Relaxed structures: P-31m BaSb2O6(11-20) on P-4m2 InGaAs2(001) [zincblende (100)]

2 cells of BaSb2O6(11-20) on 6 of InGaAs2(001), with [0001] along [110]; the film is strained by +1.4% and −4.8% in the plane and +2.0% along its normal. The learned potential PET-MAD placed the film on the substrate, for up to three pairs of terminations. DFT then relaxed up to 6 Å on each side of the interface, with the rest of the substrate held and the rest of the film rigid, and the same atoms of each slab alone.

The interface (48 As, 14 Ba, 24 Ga, 24 In, 84 O and 28 Sb atoms), relaxed in r2SCAN+rVV10:
222
Lattice="4.1287 4.1287 0 -12.3861 12.3861 0 0 0 56" pbc="T T F"
Ga -2.064 6.188 7.223
Ga -6.193 10.317 7.223
Ga -10.321 14.446 7.223
As -2.066 3.893 7.255
As 2.061 4.356 7.254
As -6.194 8.022 7.255
As -2.068 8.484 7.254
As -10.323 12.15 7.255
As -6.197 12.613 7.254
In -0.003 4.122 8.946
In 4.126 4.124 8.942
In -4.131 8.251 8.946
In -0.003 8.253 8.942
In -8.26 12.38 8.946
In -4.131 12.382 8.942
As -0.003 2.058 10.563
As -4.132 6.186 10.563
As 0.005 6.189 10.564
As -8.26 10.315 10.563
As -4.124 10.318 10.564
As -8.253 14.446 10.564
Ga -2.064 2.064 11.917
Ga 2.064 2.064 11.917
Ga -6.193 6.193 11.917
Ga -2.064 6.193 11.917
Ga -10.322 10.322 11.917
Ga -6.193 10.322 11.917
As -2.064 4.129 13.28
As 2.064 4.129 13.28
As -6.193 8.257 13.28
As -2.064 8.257 13.28
As -10.322 12.386 13.28
As -6.193 12.386 13.28
In 0 0 14.881
In -4.129 4.129 14.881
In 0 4.129 14.881
In -8.257 8.257 14.881
In -4.129 8.257 14.881
In -8.257 12.386 14.881
As 0 2.064 16.483
As -4.129 6.193 16.483
As 0 6.193 16.483
As -8.257 10.322 16.483
As -4.129 10.322 16.483
As -8.257 14.45 16.483
Ga -2.064 2.064 17.846
Ga 2.064 2.064 17.846
Ga -6.193 6.193 17.846
Ga -2.064 6.193 17.846
Ga -10.322 10.322 17.846
Ga -6.193 10.322 17.846
As -2.064 4.129 19.209
As 2.064 4.129 19.209
As -6.193 8.257 19.209
As -2.064 8.257 19.209
As -10.322 12.386 19.209
As -6.193 12.386 19.209
In 0 0 20.81
In -4.129 4.129 20.81
In 0 4.129 20.81
In -8.257 8.257 20.81
In -4.129 8.257 20.81
In -8.257 12.386 20.81
As 0 2.064 22.412
As -4.129 6.193 22.412
As 0 6.193 22.412
As -8.257 10.322 22.412
As -4.129 10.322 22.412
As -8.257 14.45 22.412
Ga -2.064 2.064 23.775
Ga 2.064 2.064 23.775
Ga -6.193 6.193 23.775
Ga -2.064 6.193 23.775
Ga -10.322 10.322 23.775
Ga -6.193 10.322 23.775
As -2.072 4.09 25.138
As 2.09 4.145 25.136
As -6.306 8.267 25.112
As -2.009 8.264 25.071
As -10.271 12.365 25.176
As -6.146 12.407 25.162
In -4.149 8.293 26.519
In 0.018 4.236 26.71
In -4.132 4.131 26.763
In -8.167 12.558 26.789
In -8.232 16.472 26.752
In -4.154 12.383 26.898
As -3.895 6.327 28.228
As -4.396 10.186 28.307
As 0.07 2.069 28.361
As -0.415 6.17 28.354
As -8.645 14.517 28.409
As -8.233 10.448 28.533
Ga -2.068 10.192 28.623
Ga 1.862 6.326 28.947
Ga -10.55 10.71 29.259
O -2.59 3.879 29.975
O -1.845 9.817 30.535
O -10.882 12.093 30.577
O -6.07 13.554 30.625
O 2.341 5.546 30.78
O -3.975 11.647 30.854
Sb 0.339 1.171 31.11
Sb -8.35 9.47 31.195
Ba -2.069 7.307 31.355
Sb -1.883 3.26 31.582
Sb -6.321 7.253 31.556
O -6.342 9.19 31.689
Ba -8.318 13.574 31.71
O -0.001 3.121 31.773
O -8.194 11.094 32.425
O -4.535 7.296 32.476
O -1.969 4.947 32.6
O -10.678 13.863 32.616
O 3.652 4.371 32.76
O -4.869 12.923 33.045
O 1.201 6.715 33.084
O -2.743 10.558 33.227
O -0.702 8.664 33.412
O -6.889 14.878 33.446
Ba -5.287 10.484 33.928
Ba 1.222 4.136 34.002
Sb -11.32 12.616 34.034
Sb -9.174 10.443 34.07
Sb -3.02 4.269 34.165
Sb -5.13 6.36 34.155
O -9.437 12.348 34.635
O -3.269 6.127 34.752
O 0.939 1.821 35.213
O -1.358 4.11 35.195
O -5.258 8.02 35.19
O -7.567 10.38 35.221
O -8.171 15.991 35.644
O -5.801 13.672 35.719
O 0.37 7.475 35.755
O -1.86 9.743 35.783
O 2.286 5.473 36.175
O -3.907 11.666 36.175
Sb 0.01 1.088 36.82
Sb -2.102 3.2 36.82
Sb -6.183 7.281 36.82
Ba -2.076 7.302 36.818
Sb -8.294 9.393 36.82
Ba -8.269 13.495 36.818
O -0.249 2.946 37.462
O -6.442 9.139 37.462
O -2.188 4.873 37.879
O -4.515 7.211 37.884
O -8.381 11.066 37.879
O -10.708 13.404 37.884
O 3.455 4.307 38.467
O 1.13 6.639 38.472
O -2.738 10.5 38.467
O -5.063 12.832 38.472
O -0.811 8.569 38.886
O -7.004 14.762 38.886
Sb -3.086 4.185 39.531
Ba 1.02 4.206 39.528
Sb -5.198 6.297 39.531
Sb -9.279 10.378 39.531
Ba -5.173 10.399 39.528
Sb -11.391 12.49 39.531
O -3.345 6.042 40.173
O -9.538 12.235 40.173
O 0.908 1.777 40.59
O -1.418 4.115 40.595
O -5.285 7.97 40.59
O -7.611 10.308 40.595
O 0.358 7.404 41.178
O -1.967 9.736 41.182
O -5.835 13.597 41.178
O -8.16 15.929 41.182
O 2.286 5.473 41.596
O -3.907 11.666 41.596
Sb 0.01 1.088 42.241
Sb -2.102 3.2 42.241
Sb -6.183 7.281 42.241
Ba -2.076 7.302 42.239
Sb -8.294 9.393 42.241
Ba -8.269 13.495 42.239
O -0.249 2.946 42.884
O -6.442 9.139 42.884
O -2.188 4.873 43.3
O -4.515 7.211 43.305
O -8.381 11.066 43.3
O -10.708 13.404 43.305
O 3.438 4.295 43.882
O 1.101 6.63 43.882
O -2.755 10.488 43.882
O -5.092 12.823 43.882
O -0.861 8.529 44.399
O -7.054 14.722 44.399
Sb -3.099 4.162 44.949
Sb -9.291 10.355 44.949
Sb -5.225 6.291 44.95
Sb -11.418 12.484 44.95
Ba 1.166 4.36 45.263
Ba -5.027 10.553 45.263
O -3.379 6.008 45.633
O -9.572 12.201 45.633
O 0.978 1.839 45.895
O -1.357 4.173 45.893
O -5.215 8.032 45.895
O -7.55 10.366 45.893
O 0.528 7.289 46.628
O -2.098 9.917 46.629
O -5.665 13.482 46.628
O -8.291 16.11 46.629
Sb 0.264 1.33 47.663
Sb -1.865 3.46 47.661
O 2.406 5.601 47.692
Ba -2.166 7.222 47.665
Sb -5.929 7.523 47.663
Sb -8.058 9.653 47.661
O -3.787 11.794 47.692
Ba -8.36 13.415 47.665
O 0.074 3.269 48.036
O -6.12 9.462 48.036
O -2.34 4.858 48.757
O -4.53 7.047 48.758
O -8.533 11.051 48.757
O -10.723 13.24 48.758

The strained slab of P-31m BaSb2O6(11-20) alone (14 Ba, 84 O and 28 Sb atoms), relaxed in r2SCAN+rVV10:
126
Lattice="4.1287 4.1287 0 -12.3861 12.3861 0 0 0 32" pbc="T T F"
O 0.405 7.591 6.795
O -1.795 9.788 6.8
O -5.788 13.784 6.796
O -7.988 15.981 6.8
O 1.982 5.173 7.55
O -4.211 11.367 7.55
O -0.347 2.845 7.813
O -6.539 9.039 7.813
Sb -0.204 0.864 7.886
Sb -2.328 2.987 7.883
Sb -6.397 7.057 7.885
Ba -1.966 7.417 7.885
Sb -8.521 9.181 7.884
Ba -8.159 13.61 7.885
O -1.991 4.72 8.901
O -4.664 7.395 8.901
O -8.184 10.913 8.901
O -10.857 13.588 8.901
O 3.436 4.293 9.663
O 1.094 6.63 9.659
O -2.756 10.486 9.663
O -5.099 12.823 9.659
O -0.708 8.68 9.866
O -6.901 14.873 9.866
Ba 0.881 4.075 10.227
Ba -5.312 10.268 10.227
Sb -3.01 4.254 10.577
Sb -5.131 6.378 10.579
Sb -9.203 10.447 10.577
Sb -11.325 12.572 10.579
O -3.222 6.164 11.067
O -9.415 12.356 11.067
O 0.94 1.825 11.654
O -1.372 4.133 11.653
O -5.253 8.017 11.654
O -7.564 10.326 11.653
O 0.367 7.551 12.231
O -1.831 9.756 12.233
O -5.826 13.744 12.231
O -8.024 15.949 12.233
O 2.277 5.47 12.642
O -3.916 11.663 12.642
Sb 0.002 1.086 13.287
Sb -2.11 3.198 13.287
Sb -6.191 7.279 13.287
Ba -2.085 7.3 13.284
Sb -8.303 9.391 13.287
Ba -8.278 13.493 13.284
O -0.258 2.943 13.929
O -6.451 9.136 13.929
O -2.197 4.871 14.346
O -8.39 11.064 14.346
O -4.524 7.209 14.351
O -10.716 13.402 14.351
O 3.446 4.305 14.934
O 1.121 6.637 14.938
O -2.747 10.498 14.934
O -5.072 12.83 14.938
O -0.82 8.567 15.353
O -7.013 14.76 15.353
Sb -3.095 4.182 15.997
Ba 1.011 4.203 15.995
Sb -5.207 6.294 15.998
Sb -9.288 10.375 15.997
Ba -5.182 10.396 15.995
Sb -11.4 12.487 15.998
O -3.354 6.04 16.64
O -9.547 12.233 16.64
O 0.899 1.774 17.056
O -1.427 4.112 17.061
O -5.294 7.968 17.056
O -7.62 10.305 17.061
O 0.35 7.401 17.645
O -1.976 9.733 17.649
O -5.843 13.594 17.645
O -8.169 15.926 17.649
O 2.277 5.47 18.063
O -3.916 11.663 18.063
Sb 0.002 1.086 18.708
Sb -2.11 3.198 18.708
Sb -6.191 7.279 18.708
Ba -2.085 7.3 18.706
Sb -8.303 9.391 18.708
Ba -8.278 13.493 18.706
O -0.258 2.943 19.351
O -6.451 9.136 19.351
O -2.197 4.871 19.767
O -4.524 7.209 19.772
O -8.39 11.064 19.767
O -10.716 13.402 19.772
O 3.43 4.293 20.349
O 1.092 6.628 20.348
O -2.763 10.486 20.349
O -5.101 12.821 20.348
O -0.87 8.526 20.866
O -7.063 14.719 20.866
Sb -3.107 4.16 21.416
Sb -5.234 6.289 21.417
Sb -9.3 10.353 21.416
Sb -11.427 12.482 21.417
Ba 1.158 4.357 21.729
Ba -5.035 10.55 21.729
O -3.388 6.005 22.1
O -9.581 12.199 22.1
O 0.969 1.837 22.362
O -1.366 4.171 22.36
O -5.224 8.03 22.362
O -7.559 10.364 22.36
O 0.519 7.287 23.095
O -2.107 9.915 23.096
O -5.674 13.48 23.095
O -8.3 16.108 23.096
Sb 0.255 1.328 24.13
Sb -1.874 3.457 24.127
Ba -2.175 7.219 24.132
Sb -5.938 7.521 24.13
Sb -8.067 9.65 24.127
Ba -8.368 13.412 24.132
O 2.397 5.598 24.159
O -3.796 11.791 24.159
O 0.065 3.267 24.503
O -6.128 9.46 24.503
O -2.349 4.855 25.224
O -4.538 7.045 25.225
O -8.542 11.048 25.224
O -10.732 13.238 25.225

The interface (48 As, 14 Ba, 24 Ga, 24 In, 84 O and 28 Sb atoms), relaxed in r2SCAN+rVV10:
222
Lattice="4.1287 4.1287 0 -12.3861 12.3861 0 0 0 56" pbc="T T F"
In 0 0.005 7.218
In -4.129 4.133 7.218
In -8.258 8.262 7.218
As 0.001 2.473 7.467
As 0.002 5.793 7.469
As -4.128 6.602 7.467
As -4.127 9.921 7.469
As -8.257 10.73 7.467
As -8.255 14.05 7.469
Ga -2.065 2.064 8.918
Ga 2.063 2.063 8.919
Ga -2.065 6.191 8.919
Ga -10.322 10.321 8.918
Ga -6.194 10.32 8.919
Ga -2.065 10.321 8.918
As -2.076 4.127 10.316
As 2.077 4.128 10.315
As -6.205 8.255 10.316
As -2.051 8.256 10.315
As -10.333 12.384 10.316
As -6.18 12.385 10.315
In 0 0 11.913
In -4.129 4.129 11.913
In 0 4.129 11.913
In -8.257 8.257 11.913
In -4.129 8.257 11.913
In -8.257 12.386 11.913
As 0 2.064 13.515
As -4.129 6.193 13.515
As 0 6.193 13.515
As -8.257 10.322 13.515
As -4.129 10.322 13.515
As -8.257 14.45 13.515
Ga -2.064 2.064 14.878
Ga 2.064 2.064 14.878
Ga -6.193 6.193 14.878
Ga -2.064 6.193 14.878
Ga -10.322 10.322 14.878
Ga -6.193 10.322 14.878
As -2.064 4.129 16.241
As 2.064 4.129 16.241
As -6.193 8.257 16.241
As -2.064 8.257 16.241
As -10.322 12.386 16.241
As -6.193 12.386 16.241
In 0 0 17.842
In -4.129 4.129 17.842
In 0 4.129 17.842
In -8.257 8.257 17.842
In -4.129 8.257 17.842
In -8.257 12.386 17.842
As 0 2.064 19.444
As -4.129 6.193 19.444
As 0 6.193 19.444
As -8.257 10.322 19.444
As -4.129 10.322 19.444
As -8.257 14.45 19.444
Ga -2.064 2.064 20.807
Ga 2.064 2.064 20.807
Ga -6.193 6.193 20.807
Ga -2.064 6.193 20.807
Ga -10.322 10.322 20.807
Ga -6.193 10.322 20.807
As -2.064 4.129 22.169
As 2.064 4.129 22.169
As -6.193 8.257 22.169
As -2.064 8.257 22.169
As -10.322 12.386 22.169
As -6.193 12.386 22.169
In 0 0 23.771
In -4.129 4.129 23.771
In 0 4.129 23.771
In -8.257 8.257 23.771
In -4.129 8.257 23.771
In -8.257 12.386 23.771
As 0.025 2.084 25.314
As -0.096 6.187 25.342
As -4.091 6.221 25.392
As -8.237 10.341 25.394
As -4.099 10.292 25.406
As -8.249 14.4 25.365
Ga 2.025 6.201 26.585
Ga 2.062 2.085 26.74
Ga -10.322 10.401 26.74
Ga -6.119 6.344 26.763
Ga -6.175 10.248 26.797
Ga -2.09 6.109 26.873
As 2.429 4.231 28.025
As -2.498 3.981 28.136
As -10.83 12.367 28.124
As -6.58 8.253 28.21
As -5.909 12.365 28.235
As -1.692 8.326 28.275
In -0.031 4.071 28.545
In -8.415 12.407 28.777
In -4.16 8.616 28.936
O -8.993 14.128 30.139
O -4.875 9.96 30.514
O 0.568 3.774 30.629
O -3.668 7.391 30.608
O -1.426 5.645 30.673
O -7.725 11.778 30.895
Sb -1.815 7.564 31.103
Sb -5.664 11.584 31.105
Ba 0.582 1.323 31.379
Sb 0.311 5.427 31.521
Sb -7.846 13.69 31.534
O -5.942 13.577 31.614
O 0.2 7.363 31.659
Ba -5.885 7.651 31.742
O -1.723 9.226 32.288
O 2.098 5.493 32.436
O -4.188 11.906 32.482
O -7.777 15.404 32.526
O -6.36 10.732 32.862
O -2.387 6.903 32.988
O -8.8 13.095 33.124
O -0.258 4.697 33.231
O 1.761 2.722 33.397
O -4.444 8.856 33.453
Ba -2.792 4.479 33.892
Ba -8.797 10.521 33.91
Sb -2.573 8.568 33.998
Sb -4.744 10.731 34.011
Sb 1.496 4.558 34.115
Sb -8.814 14.818 34.135
O -2.833 10.495 34.539
O 3.369 4.306 34.683
O 1.39 6.197 35.182
O -0.966 8.528 35.155
O -4.839 12.348 35.158
O -7.147 14.658 35.154
O 0.638 3.788 35.737
O -3.317 7.693 35.674
O -5.66 10.001 35.659
O -9.547 13.924 35.741
O -1.43 5.697 36.135
O -7.623 11.89 36.135
Ba 0.401 1.334 36.777
Sb 0.423 5.442 36.78
Ba -5.792 7.527 36.777
Sb -1.689 7.554 36.78
Sb -5.77 11.635 36.78
Sb -7.882 13.747 36.78
O 0.164 7.299 37.422
O -6.029 13.492 37.422
O 2.091 5.371 37.844
O -1.776 9.227 37.839
O -4.102 11.565 37.844
O -7.969 15.42 37.839
O -0.261 4.532 38.427
O -2.586 6.864 38.431
O -6.454 10.725 38.427
O -8.779 13.057 38.431
O 1.666 2.601 38.846
O -4.527 8.794 38.846
Ba -2.696 4.43 39.488
Sb 1.408 4.457 39.49
Sb -2.673 8.538 39.49
Ba -8.889 10.623 39.488
Sb -4.785 10.65 39.49
Sb -8.866 14.731 39.49
O 3.26 4.202 40.133
O -2.933 10.395 40.133
O 1.321 6.13 40.55
O -4.872 12.323 40.55
O -1.005 8.468 40.554
O -7.198 14.661 40.554
O 0.51 3.768 41.142
O -3.357 7.628 41.138
O -5.683 9.96 41.142
O -9.55 13.822 41.138
O -1.43 5.697 41.556
O -7.623 11.89 41.556
Ba 0.401 1.334 42.199
Sb 0.423 5.442 42.201
Ba -5.792 7.527 42.199
Sb -1.689 7.554 42.201
Sb -5.77 11.635 42.201
Sb -7.882 13.747 42.201
O 0.164 7.299 42.844
O -6.029 13.492 42.844
O 2.091 5.371 43.265
O -1.776 9.227 43.26
O -4.102 11.565 43.265
O -7.969 15.42 43.26
O -0.278 4.52 43.842
O -2.615 6.855 43.841
O -6.471 10.713 43.842
O -8.808 13.048 43.841
O 1.616 2.56 44.358
O -4.577 8.754 44.358
Sb 1.381 4.452 44.91
Sb -2.686 8.515 44.909
Sb -4.812 10.645 44.91
Sb -8.879 14.708 44.909
Ba -2.549 4.585 45.222
Ba -8.742 10.778 45.222
O 3.226 4.168 45.593
O -2.966 10.361 45.593
O 1.391 6.193 45.855
O -0.944 8.527 45.853
O -4.802 12.386 45.855
O -7.137 14.72 45.853
O 0.379 3.949 46.589
O -3.188 7.514 46.588
O -5.814 10.142 46.589
O -9.381 13.707 46.588
Ba 0.311 1.254 47.625
Sb 0.677 5.683 47.623
Ba -5.882 7.447 47.625
Sb -1.452 7.813 47.62
Sb -5.516 11.877 47.623
Sb -7.645 14.006 47.62
O -1.31 5.825 47.652
O -7.503 12.018 47.652
O 0.486 7.623 47.996
O -5.707 13.816 47.996
O 2.076 5.207 48.718
O -1.928 9.211 48.717
O -4.117 11.4 48.718
O -8.121 15.404 48.717
